Relaxed point defects in Y2Ge5 (Pmmn)

Each is one defect in a periodic cell, named by the atoms that it adds and removes. Nearby atoms may have rearranged, and its site needn't be the most stable one. Unless it was free, the lattice is the bulk crystal's, which may come from another functional.

P in place of one Y atom (Ge60PY23), relaxed in r2SCAN:
84
Lattice="3.8967 -8.0215 0 7.7935 8.0215 0 15.5869 20.0538 18.8324" pbc="T T T"
Ge 6.832 -3.116 0.003
Ge 6.804 5.114 0.006
Ge 4.835 -0.998 0.111
Ge 8.828 -0.968 0.114
Ge 4.807 2.979 0.117
Ge 8.808 3.013 0.106
P 8.754 9.03 1.284
Y 4.847 -3.002 2.398
Y 4.886 0.999 2.406
Y 8.761 1.01 2.401
Y 4.872 5.014 2.397
Y 8.793 5.013 2.4
Ge 6.822 -1.021 3.341
Ge 6.82 3.029 3.346
Ge 10.762 2.937 3.394
Ge 6.87 7.111 3.382
Ge 10.671 7.1 3.388
Ge 10.666 10.939 3.381
Ge 8.776 -1.02 4.926
Ge 8.772 3.014 4.929
Ge 12.662 7.008 4.924
Ge 12.656 11.043 4.928
Ge 12.668 3.009 4.975
Ge 8.767 7.013 4.975
Y 10.709 1.002 5.927
Y 6.823 5.011 5.939
Y 10.717 5.013 5.939
Y 14.608 5.015 5.942
Y 10.723 9.021 5.926
Y 14.612 9.022 5.914
Ge 10.723 3.005 8.188
Ge 8.768 5.028 8.229
Ge 12.666 5.01 8.231
Ge 10.711 7.02 8.188
Ge 14.617 7.023 8.189
Ge 8.766 9.029 8.221
Ge 12.673 9.03 8.22
Ge 16.552 9.033 8.222
Ge 10.713 11.026 8.187
Ge 14.616 11.024 8.19
Ge 12.663 13.04 8.222
Ge 14.618 15.038 8.187
Ge 14.613 7.013 10.65
Ge 10.717 11.02 10.65
Ge 14.617 11.029 10.65
Ge 18.507 11.02 10.649
Ge 14.611 15.037 10.649
Ge 18.515 15.039 10.648
Ge 12.662 5.015 10.691
Ge 12.66 9.024 10.684
Ge 16.562 9.025 10.684
Ge 12.663 13.036 10.684
Ge 16.555 13.033 10.689
Ge 16.556 17.05 10.683
Y 12.667 11.035 12.936
Y 16.56 11.034 12.94
Y 12.665 15.039 12.939
Y 16.56 15.036 12.936
Y 20.46 15.041 12.942
Y 16.56 19.052 12.941
Ge 14.618 9.033 13.913
Ge 14.613 13.036 13.925
Ge 18.505 13.035 13.923
Ge 14.607 17.039 13.91
Ge 18.51 17.047 13.905
Ge 18.514 21.056 13.926
Ge 16.561 9.022 15.504
Ge 16.549 13.037 15.514
Ge 20.456 13.033 15.508
Ge 16.551 17.041 15.484
Ge 20.468 17.049 15.49
Ge 20.47 21.051 15.513
Y 18.493 11.017 16.428
Y 22.42 15.05 16.428
Y 18.494 15.061 16.433
Y 18.523 19.029 16.434
Y 22.403 19.045 16.525
Y 22.409 23.064 16.526
Ge 18.617 21.044 18.643
Ge 26.197 21.065 18.641
Ge 20.461 15.151 18.721
Ge 16.561 18.944 18.723
Ge 18.509 17.042 18.804
Ge 22.402 21.052 18.804

P in place of one Ge atom (Ge59PY24), relaxed in r2SCAN:
84
Lattice="3.8967 -8.0215 0 7.7935 8.0215 0 15.5869 20.0538 18.8324" pbc="T T T"
P 4.891 -4.777 0.046
Ge 0.916 -0.909 0.044
Ge 4.841 -0.987 0.086
Ge 8.861 -0.966 0.078
Ge 4.885 2.983 0.086
Ge 8.755 3.006 0.082
Y 4.86 5.029 2.343
Y 8.781 5.032 2.335
Y 8.781 9.116 2.259
Y 4.877 -3.018 2.352
Y 4.878 1.008 2.38
Y 8.759 1.014 2.371
Ge 6.819 -1 3.334
Ge 6.82 3.035 3.321
Ge 10.707 3.023 3.34
Ge 10.706 7.046 3.316
Ge 6.836 7.05 3.299
Ge 10.732 11.041 3.359
Ge 8.78 -0.997 4.902
Ge 8.768 3.021 4.911
Ge 12.662 3.014 4.92
Ge 8.768 7.036 4.9
Ge 12.659 7.028 4.912
Ge 12.673 11.042 4.927
Y 10.718 1.01 5.904
Y 6.826 5.03 5.901
Y 10.714 5.025 5.904
Y 14.615 5.022 5.905
Y 10.716 9.03 5.906
Y 14.618 9.024 5.901
Ge 10.719 3.013 8.169
Ge 8.768 5.014 8.204
Ge 12.664 5.012 8.203
Ge 10.722 7.023 8.169
Ge 14.616 7.025 8.168
Ge 8.766 9.018 8.205
Ge 12.669 9.022 8.203
Ge 16.562 9.023 8.204
Ge 10.723 11.037 8.169
Ge 14.617 11.035 8.164
Ge 12.667 13.025 8.202
Ge 14.62 15.047 8.168
Ge 14.622 7.023 10.63
Ge 10.719 11.03 10.634
Ge 14.619 11.035 10.628
Ge 18.514 11.043 10.633
Ge 14.616 15.042 10.632
Ge 18.513 15.05 10.631
Ge 12.665 5.006 10.667
Ge 12.664 9.022 10.666
Ge 16.559 9.02 10.668
Ge 12.668 13.033 10.665
Ge 16.562 13.031 10.667
Ge 16.567 17.042 10.668
Y 12.669 11.022 12.934
Y 16.564 11.025 12.935
Y 12.668 15.032 12.929
Y 16.561 15.035 12.931
Y 20.464 15.034 12.927
Y 16.563 19.049 12.937
Ge 14.62 9.012 13.92
Ge 14.613 13.027 13.928
Ge 18.51 13.038 13.919
Ge 14.613 17.033 13.932
Ge 18.512 17.034 13.914
Ge 18.519 21.052 13.929
Ge 16.55 8.996 15.519
Ge 16.566 13.029 15.513
Ge 20.459 13.021 15.496
Ge 16.576 17.013 15.508
Ge 20.463 17.041 15.492
Ge 20.46 21.045 15.523
Y 18.514 11.006 16.439
Y 18.551 15.025 16.535
Y 22.368 15.016 16.528
Y 18.503 19.033 16.469
Y 22.414 19.03 16.501
Y 22.415 23.054 16.474
Ge 26.208 20.945 18.741
Ge 22.392 25.068 18.747
Ge 18.615 17.01 18.774
Ge 22.327 16.967 18.778
Ge 18.606 20.957 18.768
Ge 22.404 21.064 18.773

In in place of one Y atom (Ge60InY23), relaxed in r2SCAN:
84
Lattice="3.8967 -8.0215 0 7.7935 8.0215 0 15.5869 20.0538 18.8324" pbc="T T T"
Ge 4.86 -0.984 0.114
Ge 8.827 -1.008 0.126
Ge 4.814 3.017 0.125
Ge 8.795 3.003 0.111
In 8.781 9.024 1.672
Y 4.859 -2.981 2.386
Y 4.848 1.008 2.402
Y 8.788 1.001 2.399
Y 4.87 5.015 2.392
Y 8.775 4.992 2.387
Ge 6.821 -1.005 3.338
Ge 6.815 3.012 3.34
Ge 10.78 2.961 3.375
Ge 6.879 7.066 3.382
Ge 10.649 7.068 3.375
Ge 10.651 10.986 3.38
Ge 8.777 -1.003 4.926
Ge 8.778 2.998 4.915
Ge 12.65 7.027 4.913
Ge 12.65 11.03 4.926
Ge 12.662 3.02 5.01
Ge 8.765 7.005 5.013
Y 10.711 0.999 5.934
Y 6.823 5.004 5.933
Y 10.715 5.012 5.942
Y 14.603 5.02 5.935
Y 10.716 9.025 5.934
Y 14.611 9.023 5.91
Ge 10.73 3.006 8.183
Ge 8.767 5.022 8.227
Ge 12.66 5.005 8.228
Ge 10.702 7.019 8.184
Ge 14.619 7.028 8.177
Ge 8.765 9.025 8.225
Ge 12.671 9.033 8.217
Ge 16.551 9.024 8.219
Ge 10.709 11.033 8.183
Ge 14.613 11.02 8.178
Ge 12.662 13.037 8.212
Ge 14.62 15.034 8.182
Ge 14.612 7.015 10.639
Ge 10.715 11.027 10.644
Ge 14.619 11.037 10.639
Ge 18.509 11.026 10.643
Ge 14.613 15.034 10.643
Ge 18.517 15.042 10.644
Ge 12.664 5.017 10.687
Ge 12.657 9.021 10.679
Ge 16.563 9.025 10.679
Ge 12.664 13.036 10.673
Ge 16.552 13.034 10.685
Ge 16.555 17.049 10.684
Y 12.667 11.033 12.928
Y 16.564 11.033 12.934
Y 12.664 15.042 12.932
Y 16.561 15.04 12.931
Y 20.462 15.042 12.935
Y 16.56 19.053 12.936
Ge 14.618 9.031 13.914
Ge 14.614 13.035 13.9
Ge 18.509 13.037 13.916
Ge 14.609 17.041 13.913
Ge 18.511 17.047 13.902
Ge 18.513 21.056 13.913
Ge 16.562 9.023 15.507
Ge 16.549 13.033 15.496
Ge 20.46 13.034 15.494
Ge 16.559 17.037 15.486
Ge 20.463 17.054 15.487
Ge 20.472 21.055 15.494
Y 18.509 11.018 16.437
Y 18.505 15.045 16.444
Y 22.412 15.049 16.433
Y 18.516 19.042 16.445
Y 22.403 19.045 16.51
Y 22.411 23.064 16.512
Ge 18.812 21.055 18.596
Ge 26.009 21.055 18.6
Ge 20.476 15.263 18.728
Ge 16.542 18.834 18.733
Ge 18.503 17.038 18.79
Ge 22.433 16.973 18.806
Ge 22.401 21.047 18.817
Ge 22.382 25.128 18.805

In in place of one Ge atom (Ge59InY24), relaxed in r2SCAN:
84
Lattice="3.8967 -8.0215 0 7.7935 8.0215 0 15.5869 20.0538 18.8324" pbc="T T T"
Ge 4.88 -5.009 0.082
Ge 0.984 -0.993 0.079
Ge 4.879 -0.999 0.079
Ge 8.776 -0.996 0.079
Ge 4.881 3.015 0.078
Ge 8.772 3.014 0.077
Y 4.871 -3.006 2.357
Y 4.875 1.006 2.359
Y 8.765 1.004 2.361
Y 4.873 5.015 2.358
Y 8.77 5.015 2.355
Y 8.77 9.027 2.362
Ge 6.821 -1.006 3.308
Ge 6.819 3.013 3.311
Ge 10.719 3.01 3.32
Ge 6.821 7.019 3.326
Ge 10.714 7.019 3.319
Ge 10.716 11.033 3.328
Ge 8.758 -1.015 4.906
Ge 8.76 3.015 4.901
Ge 12.665 2.994 4.919
Ge 8.768 7.031 4.917
Ge 12.674 7.01 4.899
Ge 12.675 11.04 4.909
Y 10.671 1 5.845
Y 10.761 9.021 5.843
Y 6.827 5.014 5.898
Y 10.717 5.013 5.882
Y 14.605 5.008 5.9
Y 14.613 9.023 5.899
Ge 10.606 3.053 8.142
Ge 10.827 6.979 8.141
Ge 10.853 11.033 8.149
Ge 14.484 15.033 8.15
Ge 8.786 4.982 8.196
Ge 12.647 5.059 8.196
Ge 14.631 6.997 8.163
Ge 12.661 9.043 8.199
Ge 16.563 9.015 8.197
Ge 14.613 11.045 8.162
Ge 12.666 13.04 8.211
In 8.769 9.025 8.28
Ge 14.611 7.029 10.629
Ge 14.618 11.015 10.627
Ge 18.544 10.998 10.617
Ge 10.693 11.054 10.623
Ge 14.642 15.013 10.624
Ge 18.489 15.059 10.617
Ge 12.685 4.988 10.667
Ge 12.689 9.012 10.664
Ge 16.547 9.041 10.661
Ge 12.667 13.035 10.682
Ge 16.542 13.074 10.666
Ge 16.569 17.055 10.893
Y 12.666 11.027 12.926
Y 16.57 11.038 12.919
Y 20.459 15.044 12.923
Y 12.673 15.052 12.926
Y 16.567 15.032 12.98
Y 16.567 19.07 12.983
Ge 14.618 9.029 13.916
Ge 14.612 13.03 13.918
Ge 18.514 13.038 13.931
Ge 18.522 17.048 13.935
Ge 14.61 17.052 13.933
Ge 18.521 21.069 13.919
Ge 16.559 9.029 15.513
Ge 16.563 13.034 15.511
Ge 20.466 13.042 15.512
Ge 16.565 17.048 15.514
Ge 20.47 17.046 15.516
Ge 20.462 21.059 15.505
Y 18.513 11.032 16.473
Y 18.513 15.041 16.475
Y 22.413 15.045 16.474
Y 18.517 19.054 16.471
Y 22.409 19.051 16.474
Y 22.407 23.062 16.471
Ge 18.511 17.044 18.75
Ge 22.404 17.043 18.759
Ge 18.504 21.052 18.753
Ge 22.406 21.057 18.752
Ge 26.301 21.051 18.755
Ge 22.399 25.064 18.752

Bi in place of one Y atom (BiGe60Y23), relaxed in r2SCAN:
84
Lattice="3.8967 -8.0215 0 7.7935 8.0215 0 15.5869 20.0538 18.8324" pbc="T T T"
Ge 4.846 -0.98 0.097
Ge 8.828 -0.987 0.11
Ge 4.807 2.999 0.111
Ge 8.806 3 0.095
Bi 8.762 9.019 1.754
Y 4.866 -2.993 2.365
Y 4.848 1.002 2.402
Y 8.794 1.007 2.399
Y 4.871 5.015 2.377
Y 8.772 5.008 2.368
Ge 6.823 -1.008 3.33
Ge 6.816 3.017 3.332
Ge 10.748 3.017 3.429
Ge 6.844 7.024 3.435
Ge 10.685 7.019 3.429
Ge 10.687 11.025 3.431
Ge 8.757 -1.012 4.947
Ge 8.76 3.01 4.934
Ge 12.673 7.013 4.935
Ge 12.672 11.038 4.946
Ge 12.664 3.025 5.023
Ge 8.766 7 5.026
Y 10.707 1.001 5.937
Y 10.722 9.023 5.935
Y 14.611 9.023 5.92
Y 6.821 5.007 5.952
Y 10.715 5.013 5.96
Y 14.608 5.018 5.955
Ge 10.73 3.006 8.188
Ge 8.769 5.024 8.236
Ge 12.664 5.007 8.235
Ge 10.705 7.021 8.189
Ge 14.621 7.027 8.186
Ge 8.766 9.028 8.224
Ge 12.672 9.033 8.22
Ge 16.552 9.025 8.22
Ge 10.709 11.028 8.187
Ge 14.614 11.02 8.188
Ge 12.663 13.04 8.221
Ge 14.621 15.037 8.187
Ge 14.61 7.014 10.645
Ge 10.715 11.021 10.647
Ge 14.619 11.031 10.646
Ge 18.507 11.019 10.646
Ge 14.612 15.035 10.646
Ge 18.516 15.041 10.647
Ge 12.667 5.017 10.691
Ge 12.662 9.019 10.68
Ge 16.562 9.027 10.68
Ge 12.664 13.036 10.68
Ge 16.548 13.033 10.69
Ge 16.556 17.05 10.683
Y 12.667 11.034 12.926
Y 16.563 11.033 12.933
Y 12.664 15.041 12.93
Y 16.559 15.037 12.928
Y 20.462 15.043 12.933
Y 16.559 19.051 12.932
Ge 14.62 9.033 13.904
Ge 14.613 13.035 13.902
Ge 18.504 13.037 13.902
Ge 14.606 17.039 13.902
Ge 18.51 17.046 13.889
Ge 18.517 21.055 13.901
Ge 16.562 9.023 15.502
Ge 16.547 13.035 15.494
Ge 20.458 13.034 15.474
Ge 16.555 17.033 15.473
Ge 20.464 17.057 15.475
Ge 20.472 21.054 15.491
Y 18.505 11.017 16.41
Y 22.411 15.049 16.407
Y 18.503 15.051 16.413
Y 18.515 19.039 16.414
Y 22.403 19.045 16.504
Y 22.408 23.064 16.507
Ge 18.756 21.052 18.581
Ge 26.059 21.062 18.582
Ge 20.474 15.241 18.682
Ge 16.549 18.85 18.681
Ge 18.506 17.04 18.762
Ge 22.438 16.961 18.789
Ge 22.403 21.046 18.815
Ge 22.377 25.144 18.792

Bi in place of one Ge atom (BiGe59Y24), relaxed in r2SCAN:
84
Lattice="3.8967 -8.0215 0 7.7935 8.0215 0 15.5869 20.0538 18.8324" pbc="T T T"
Bi 4.872 -5.01 0.046
Ge 0.945 -0.975 0.088
Ge 4.908 -1.023 0.085
Ge 8.77 -1.002 0.099
Ge 4.887 3.002 0.077
Ge 8.761 3.023 0.077
Y 4.874 -2.958 2.415
Y 4.876 1.005 2.378
Y 8.766 1.01 2.374
Y 4.873 5.01 2.376
Y 8.762 5.015 2.379
Y 8.765 8.978 2.416
Ge 6.827 -0.991 3.35
Ge 6.819 3.008 3.34
Ge 10.719 3.011 3.335
Ge 6.81 7.01 3.349
Ge 10.712 11.028 3.335
Ge 10.716 7.019 3.36
Ge 8.767 -1.003 4.939
Ge 8.77 3.009 4.922
Ge 12.664 3.008 4.923
Ge 8.763 7.01 4.942
Ge 12.667 7.026 4.942
Ge 12.66 11.028 4.923
Y 10.714 1.002 5.912
Y 6.816 5.007 5.91
Y 10.716 5.01 5.915
Y 14.613 5.011 5.913
Y 10.714 9.023 5.915
Y 14.614 9.027 5.911
Ge 10.72 3.006 8.17
Ge 8.764 5.019 8.203
Ge 12.664 5.017 8.203
Ge 10.72 7.016 8.171
Ge 14.616 7.021 8.169
Ge 8.765 9.03 8.203
Ge 12.665 9.035 8.203
Ge 16.559 9.03 8.202
Ge 10.722 11.028 8.171
Ge 14.612 11.029 8.17
Ge 12.665 13.034 8.203
Ge 14.616 15.034 8.168
Ge 14.614 7.016 10.63
Ge 10.719 11.022 10.631
Ge 14.613 11.028 10.63
Ge 18.51 11.023 10.63
Ge 14.614 15.031 10.629
Ge 18.511 15.037 10.632
Ge 12.658 5.016 10.664
Ge 12.662 9.027 10.664
Ge 16.557 9.027 10.662
Ge 12.667 13.033 10.663
Ge 16.555 13.035 10.662
Ge 16.558 17.05 10.663
Y 12.665 11.029 12.922
Y 16.562 11.031 12.92
Y 12.665 15.041 12.919
Y 16.562 15.043 12.92
Y 20.459 15.042 12.924
Y 16.563 19.056 12.921
Ge 14.613 9.024 13.909
Ge 14.614 13.034 13.892
Ge 18.511 13.036 13.909
Ge 14.613 17.047 13.891
Ge 18.51 17.046 13.905
Ge 18.509 21.057 13.905
Ge 16.572 9.031 15.485
Ge 16.551 13.026 15.486
Ge 20.458 13.043 15.499
Ge 20.458 17.037 15.498
Ge 16.551 17.054 15.483
Ge 20.468 21.047 15.482
Y 18.457 15.041 16.425
Y 22.459 15.037 16.426
Y 18.51 19.049 16.447
Y 18.511 11.029 16.455
Y 22.405 19.048 16.453
Y 22.406 23.06 16.462
Ge 18.375 17.133 18.746
Ge 22.532 17.114 18.74
Ge 18.634 20.96 18.749
Ge 26.179 20.986 18.74
Ge 22.39 21.037 18.753
Ge 22.411 25.078 18.755

Zn in place of one Y atom (Ge60Y23Zn), relaxed in r2SCAN:
84
Lattice="3.8967 -8.0215 0 7.7935 8.0215 0 15.5869 20.0538 18.8324" pbc="T T T"
Ge 4.868 -4.955 0.019
Ge 0.941 -1.02 0.03
Ge 4.9 -1.018 0.113
Ge 8.85 -0.993 0.124
Ge 4.865 3.026 0.112
Ge 8.824 2.997 0.128
Zn 9.437 9.029 1.675
Y 4.825 -2.996 2.391
Y 4.866 1.008 2.381
Y 8.734 1 2.407
Y 4.845 5.016 2.385
Y 8.753 5.007 2.391
Ge 6.793 -1.017 3.344
Ge 6.792 3.028 3.344
Ge 10.616 7.089 3.318
Ge 10.614 10.961 3.315
Ge 10.735 2.925 3.36
Ge 6.84 7.108 3.361
Ge 8.746 -1.014 4.927
Ge 8.747 3.011 4.921
Ge 12.607 7.04 4.889
Ge 12.605 11.019 4.895
Ge 12.633 3.012 4.963
Ge 8.737 7.013 4.968
Y 10.686 1 5.912
Y 6.791 5.006 5.921
Y 10.685 5.017 5.925
Y 14.566 5.016 5.923
Y 10.683 9.026 5.93
Y 14.584 9.023 5.905
Ge 10.702 3.006 8.176
Ge 8.745 5.019 8.22
Ge 12.635 5.007 8.22
Ge 10.683 7.019 8.18
Ge 14.6 7.025 8.173
Ge 8.741 9.027 8.22
Ge 12.646 9.033 8.213
Ge 16.53 9.027 8.214
Ge 10.689 11.031 8.179
Ge 14.596 11.022 8.174
Ge 12.634 13.045 8.206
Ge 14.595 15.038 8.176
Ge 14.605 7.014 10.635
Ge 10.709 11.026 10.641
Ge 14.611 11.034 10.638
Ge 18.501 11.024 10.638
Ge 14.608 15.03 10.639
Ge 18.508 15.036 10.641
Ge 12.655 5.016 10.683
Ge 12.647 9.022 10.676
Ge 16.551 9.026 10.676
Ge 12.653 13.034 10.67
Ge 16.542 13.034 10.68
Ge 16.545 17.048 10.68
Y 12.666 11.031 12.933
Y 16.563 11.033 12.937
Y 12.665 15.041 12.933
Y 16.56 15.039 12.936
Y 20.461 15.042 12.934
Y 16.559 19.052 12.936
Ge 14.619 9.029 13.921
Ge 14.622 13.034 13.913
Ge 18.51 13.037 13.923
Ge 14.611 17.042 13.922
Ge 18.514 17.044 13.912
Ge 18.517 21.055 13.915
Ge 16.567 9.026 15.514
Ge 16.562 13.034 15.52
Ge 20.463 13.034 15.494
Ge 16.563 17.035 15.496
Ge 20.464 17.049 15.499
Ge 20.473 21.053 15.497
Y 22.409 15.047 16.449
Y 18.526 11.026 16.459
Y 18.519 15.043 16.469
Y 18.511 19.035 16.458
Y 22.412 19.042 16.511
Y 22.418 23.066 16.512
Ge 18.859 21.043 18.562
Ge 26.185 21.055 18.69
Ge 22.401 16.947 18.8
Ge 18.506 17.037 18.792
Ge 22.418 21.054 18.802
Ge 22.415 25.148 18.796

Zn in place of one Ge atom (Ge59Y24Zn), relaxed in r2SCAN:
84
Lattice="3.8967 -8.0215 0 7.7935 8.0215 0 15.5869 20.0538 18.8324" pbc="T T T"
Ge 4.875 -5.008 0.084
Ge 0.985 -0.996 0.082
Ge 4.878 -0.999 0.079
Ge 8.775 -1.001 0.082
Ge 4.883 3.013 0.081
Ge 8.773 3.01 0.076
Y 4.872 -3.005 2.364
Y 4.875 1.007 2.365
Y 8.765 1.004 2.366
Y 4.874 5.016 2.365
Y 8.769 5.014 2.359
Y 8.771 9.028 2.366
Ge 6.821 -1.001 3.326
Ge 6.82 3.012 3.328
Ge 10.718 3.01 3.327
Ge 6.821 7.022 3.332
Ge 10.716 7.021 3.326
Ge 10.718 11.033 3.333
Ge 8.766 -1.008 4.92
Ge 8.768 3.008 4.914
Ge 12.666 3.002 4.919
Ge 8.768 7.027 4.918
Ge 12.667 7.021 4.913
Ge 12.668 11.036 4.921
Y 10.708 1.002 5.877
Y 6.828 5.013 5.905
Y 10.718 5.014 5.889
Y 14.605 5.015 5.906
Y 10.727 9.024 5.876
Y 14.614 9.025 5.91
Ge 10.713 3.01 8.137
Ge 10.724 7.019 8.136
Ge 10.746 11.015 8.145
Ge 8.809 4.946 8.198
Ge 12.622 5.091 8.202
Ge 14.628 7.01 8.165
Ge 16.586 9.006 8.2
Ge 12.642 9.051 8.2
Ge 14.61 11.036 8.164
Ge 12.666 13.039 8.201
Ge 14.593 15.052 8.15
Zn 8.772 9.026 8.326
Ge 14.612 7.029 10.627
Ge 10.675 11.035 10.61
Ge 14.624 11.019 10.626
Ge 18.556 10.982 10.604
Ge 14.651 15.011 10.615
Ge 18.472 15.087 10.603
Ge 12.693 4.993 10.668
Ge 12.676 9.016 10.662
Ge 16.553 9.041 10.66
Ge 12.66 13.037 10.67
Ge 16.541 13.061 10.666
Ge 16.563 17.051 10.817
Y 12.664 11.028 12.918
Y 16.574 11.034 12.913
Y 20.455 15.046 12.916
Y 12.676 15.05 12.918
Y 16.568 15.037 12.967
Y 16.565 19.062 12.968
Ge 14.618 9.029 13.91
Ge 14.614 13.029 13.911
Ge 18.514 13.037 13.923
Ge 14.615 17.049 13.926
Ge 18.517 17.05 13.926
Ge 18.519 21.068 13.913
Ge 16.559 9.026 15.508
Ge 16.563 13.035 15.503
Ge 20.465 13.039 15.505
Ge 16.566 17.047 15.511
Ge 20.469 17.045 15.508
Ge 20.463 21.059 15.496
Y 18.513 11.03 16.471
Y 18.514 15.041 16.47
Y 22.412 15.043 16.472
Y 18.517 19.054 16.468
Y 22.41 19.051 16.472
Y 22.408 23.062 16.468
Ge 18.514 17.045 18.75
Ge 22.406 17.046 18.762
Ge 18.506 21.052 18.755
Ge 22.406 21.061 18.752
Ge 26.302 21.056 18.754
Ge 22.396 25.066 18.755

Ga in place of one Y atom (GaGe60Y23), relaxed in r2SCAN:
84
Lattice="3.8967 -8.0215 0 7.7935 8.0215 0 15.5869 20.0538 18.8324" pbc="T T T"
Ge 4.856 -0.991 0.121
Ge 8.824 -0.997 0.133
Ge 4.815 3.007 0.132
Ge 8.794 3.008 0.119
Ga 8.77 9.02 1.128
Y 4.86 -2.99 2.409
Y 4.879 1.004 2.417
Y 8.76 1.005 2.414
Y 4.871 5.014 2.408
Y 8.775 5 2.409
Ge 6.823 -1.016 3.355
Ge 10.774 2.934 3.368
Ge 6.814 3.023 3.36
Ge 6.874 7.105 3.371
Ge 10.654 7.099 3.365
Ge 10.658 10.945 3.368
Ge 8.781 -1.013 4.932
Ge 8.783 3.006 4.921
Ge 12.647 7.018 4.917
Ge 12.647 11.038 4.934
Ge 12.663 3.011 4.978
Ge 8.766 7.012 4.982
Y 10.714 0.999 5.929
Y 6.825 5.008 5.937
Y 10.715 5.012 5.936
Y 14.602 5.015 5.938
Y 10.715 9.023 5.929
Y 14.61 9.022 5.914
Ge 10.724 3.005 8.186
Ge 8.768 5.026 8.229
Ge 12.661 5.007 8.23
Ge 10.706 7.018 8.186
Ge 14.619 7.024 8.184
Ge 8.765 9.027 8.226
Ge 12.67 9.033 8.22
Ge 16.552 9.027 8.222
Ge 10.712 11.029 8.188
Ge 14.612 11.021 8.185
Ge 12.662 13.039 8.218
Ge 14.619 15.037 8.187
Ge 14.613 7.01 10.646
Ge 10.716 11.02 10.65
Ge 14.618 11.032 10.646
Ge 18.508 11.02 10.647
Ge 14.612 15.029 10.649
Ge 18.517 15.036 10.647
Ge 12.663 5.017 10.69
Ge 12.658 9.024 10.684
Ge 16.564 9.025 10.684
Ge 12.665 13.038 10.681
Ge 16.554 13.036 10.688
Ge 16.557 17.052 10.686
Y 12.667 11.034 12.935
Y 16.563 11.035 12.94
Y 12.665 15.042 12.939
Y 16.561 15.041 12.937
Y 20.462 15.042 12.941
Y 16.561 19.055 12.942
Ge 14.618 9.032 13.923
Ge 14.613 13.037 13.911
Ge 18.509 13.038 13.923
Ge 14.608 17.043 13.921
Ge 18.512 17.048 13.911
Ge 18.513 21.057 13.923
Ge 16.562 9.024 15.516
Ge 16.55 13.035 15.504
Ge 20.459 13.035 15.502
Ge 16.557 17.037 15.491
Ge 20.463 17.055 15.495
Ge 20.472 21.056 15.504
Y 18.507 11.021 16.448
Y 22.411 15.047 16.445
Y 18.506 15.046 16.459
Y 18.514 19.043 16.458
Y 22.402 19.046 16.522
Y 22.411 23.066 16.523
Ge 18.829 21.052 18.624
Ge 25.987 21.06 18.627
Ge 20.478 15.302 18.755
Ge 18.507 17.041 18.804
Ge 22.446 16.965 18.821
Ge 16.545 18.787 18.753
Ge 22.403 21.049 18.817
Ge 22.367 25.139 18.824

Ga in place of one Ge atom (GaGe59Y24), relaxed in r2SCAN:
84
Lattice="3.8967 -8.0215 0 7.7935 8.0215 0 15.5869 20.0538 18.8324" pbc="T T T"
Ge 4.877 -5.012 0.084
Ge 0.982 -1 0.081
Ge 4.876 -1.001 0.081
Ge 8.775 -1.001 0.083
Ge 4.878 3.011 0.082
Ge 8.772 3.008 0.079
Y 4.87 -3.007 2.361
Y 4.871 1.003 2.363
Y 8.764 1.002 2.364
Y 4.87 5.014 2.363
Y 8.765 5.012 2.359
Y 8.767 9.024 2.363
Ge 6.818 -1.004 3.327
Ge 6.815 3.008 3.328
Ge 10.715 3.007 3.326
Ge 6.817 7.018 3.33
Ge 10.713 7.018 3.327
Ge 10.715 11.03 3.332
Ge 8.764 -1.008 4.917
Ge 8.764 3.005 4.912
Ge 12.662 3.003 4.916
Ge 8.765 7.021 4.916
Ge 12.663 7.019 4.913
Ge 12.663 11.032 4.919
Y 10.708 1 5.889
Y 6.822 5.009 5.904
Y 10.713 5.011 5.89
Y 14.604 5.012 5.904
Y 10.718 9.02 5.889
Y 14.61 9.021 5.907
Ge 10.688 3.015 8.147
Ge 10.739 7.01 8.149
Ge 8.792 4.974 8.199
Ge 12.635 5.061 8.198
Ge 14.621 7.009 8.166
Ge 12.647 9.043 8.2
Ge 16.572 9.014 8.2
Ge 10.748 11.019 8.154
Ge 14.605 11.033 8.166
Ge 12.663 13.037 8.202
Ge 14.578 15.046 8.155
Ga 8.766 9.029 8.271
Ge 14.61 7.021 10.63
Ge 10.696 11.043 10.62
Ge 14.621 11.02 10.629
Ge 18.533 11.004 10.615
Ge 14.637 15.018 10.621
Ge 18.493 15.056 10.617
Ge 12.672 5.002 10.666
Ge 12.668 9.017 10.663
Ge 16.555 9.034 10.663
Ge 12.661 13.037 10.67
Ge 16.551 13.051 10.666
Ge 16.562 17.048 10.745
Y 12.666 11.029 12.923
Y 16.568 11.034 12.921
Y 12.67 15.047 12.923
Y 16.565 15.046 12.946
Y 20.458 15.043 12.922
Y 16.564 19.052 12.946
Ge 14.616 9.026 13.915
Ge 14.614 13.034 13.912
Ge 18.513 13.036 13.918
Ge 14.61 17.048 13.926
Ge 18.518 17.048 13.925
Ge 18.515 21.061 13.912
Ge 16.559 9.026 15.508
Ge 16.563 13.036 15.5
Ge 20.462 13.036 15.501
Ge 16.564 17.046 15.506
Ge 20.465 17.045 15.509
Ge 20.461 21.057 15.498
Y 18.511 11.031 16.469
Y 18.512 15.039 16.47
Y 22.409 15.041 16.471
Y 18.514 19.052 16.469
Y 22.407 19.051 16.472
Y 22.406 23.061 16.469
Ge 18.506 17.044 18.748
Ge 22.396 25.066 18.75
Ge 22.401 17.044 18.755
Ge 18.503 21.053 18.751
Ge 22.402 21.058 18.751
Ge 26.297 21.054 18.752
